Relaxed structures: Im-3m Na(100) on Im-3 IrAs3(100)

4 cells of Na(100) on 1 of IrAs3(100), with [010] along [001]; the film is strained by +1.5% and +1.5% in the plane and −1.5% along its normal. The learned potential PET-MAD placed the film on the substrate, for up to three pairs of terminations. DFT then relaxed up to 6 Å on each side of the interface, with the rest of the substrate held and the rest of the film rigid, and the same atoms of each slab alone.

The interface (As72Ir24Na24), relaxed in r2SCAN+rVV10:
120
Lattice="8.4924 0 0 0 8.4924 0 0 0 50.4" pbc="T T F"
As 1.118 2.925 7.357
As 7.367 2.917 7.354
As 3.045 8.484 8.71
As 5.441 8.483 8.703
As 4.245 5.404 9.008
As 4.245 3.113 9.095
Ir 2.13 2.113 9.498
Ir 6.36 2.111 9.496
Ir 2.17 6.413 9.599
Ir 6.319 6.414 9.599
As 8.49 1.237 10.309
As 1.257 4.259 10.322
As 7.232 4.261 10.321
As 8.491 7.278 10.309
As 3.011 1.284 11.627
As 5.48 1.284 11.627
As 3.004 7.226 11.633
As 5.486 7.225 11.633
As 1.282 4.242 12.811
As 7.21 4.243 12.811
As 0 1.233 12.894
As 0 7.26 12.894
Ir 2.123 2.123 13.724
Ir 6.369 2.123 13.724
Ir 2.123 6.369 13.724
Ir 6.369 6.369 13.724
As 2.953 0 14.614
As 5.539 0 14.614
As 4.246 3.013 14.554
As 4.246 5.479 14.554
As 1.233 2.953 15.847
As 7.26 2.953 15.847
As 1.233 5.539 15.847
As 7.26 5.539 15.847
As 2.953 0 17.08
As 5.539 0 17.08
As 4.246 3.013 17.14
As 4.246 5.479 17.14
Ir 2.123 2.123 17.97
Ir 6.369 2.123 17.97
Ir 2.123 6.369 17.97
Ir 6.369 6.369 17.97
As 0 1.233 18.8
As 0 7.26 18.8
As 1.293 4.246 18.86
As 7.199 4.246 18.86
As 3.013 1.293 20.093
As 5.479 1.293 20.093
As 3.013 7.199 20.093
As 5.479 7.199 20.093
As 1.293 4.246 21.326
As 7.199 4.246 21.326
As 0 1.233 21.387
As 0 7.26 21.387
Ir 2.123 2.123 22.217
Ir 6.369 2.123 22.217
Ir 2.123 6.369 22.217
Ir 6.369 6.369 22.217
As 4.246 3.013 23.047
As 4.246 5.479 23.047
As 2.953 0 23.107
As 5.539 0 23.107
As 1.233 2.953 24.34
As 7.26 2.953 24.34
As 1.233 5.539 24.34
As 7.26 5.539 24.34
As 2.953 0 25.573
As 5.539 0 25.573
As 4.246 3.013 25.633
As 4.246 5.479 25.633
Ir 2.123 2.123 26.463
Ir 6.369 2.123 26.463
Ir 2.123 6.369 26.463
Ir 6.369 6.369 26.463
As 8.491 1.239 27.245
As 0 7.268 27.254
As 1.284 4.252 27.392
As 7.2 4.252 27.404
As 3.03 1.23 28.545
As 5.494 1.246 28.573
As 3.024 7.173 28.588
As 5.496 7.18 28.613
As 0.001 1.285 29.798
As 0.009 7.289 29.813
As 1.278 4.29 29.882
As 7.235 4.293 29.917
Ir 2.153 2.124 30.578
Ir 6.356 2.127 30.634
Ir 2.12 6.433 30.717
Ir 6.407 6.449 30.757
As 4.249 3.124 31.059
As 4.263 5.426 31.256
As 2.991 0.072 31.624
As 5.514 0.093 31.714
Na 0.126 0.06 32.356
Na 0.036 3.321 32.443
As 1.309 5.791 33.056
As 7.344 6.101 33.157
Na 2.883 2.176 33.547
Na 5.731 3.748 33.53
Na 4.085 6.776 33.718
Na 6.309 0.358 34.568
Na 1.45 7.993 35.233
Na 1.833 4.437 35.525
Na 7.214 5.798 36.119
Na 4.048 1.988 37.007
Na 8.147 2.073 37
Na 3.991 6.413 37.356
Na 1.809 4.157 39.286
Na 6.056 4.157 39.286
Na 1.809 8.403 39.286
Na 6.056 8.403 39.286
Na 3.92 2.019 41.337
Na 8.167 2.019 41.337
Na 3.92 6.266 41.337
Na 8.167 6.266 41.337
Na 1.798 4.146 43.395
Na 6.044 4.146 43.395
Na 1.798 8.393 43.395
Na 6.044 8.393 43.395

The strained slab of Im-3m Na(100) alone (Na24), relaxed in r2SCAN+rVV10:
24
Lattice="8.4924 0 0 0 8.4924 0 0 0 24" pbc="T T F"
Na 3.943 1.962 6.599
Na 8.196 1.964 6.596
Na 3.948 6.203 6.596
Na 8.194 6.207 6.594
Na 1.821 4.088 8.715
Na 6.07 4.081 8.711
Na 1.821 8.328 8.71
Na 6.069 8.331 8.706
Na 3.946 1.959 10.848
Na 8.192 1.959 10.849
Na 3.949 6.208 10.85
Na 8.189 6.209 10.85
Na 1.825 4.086 13.029
Na 6.071 4.086 13.029
Na 1.825 8.332 13.029
Na 6.071 8.332 13.029
Na 3.936 1.948 15.079
Na 8.182 1.948 15.079
Na 3.936 6.194 15.079
Na 8.182 6.194 15.079
Na 1.813 4.075 17.138
Na 6.059 4.075 17.138
Na 1.813 8.322 17.138
Na 6.059 8.322 17.138
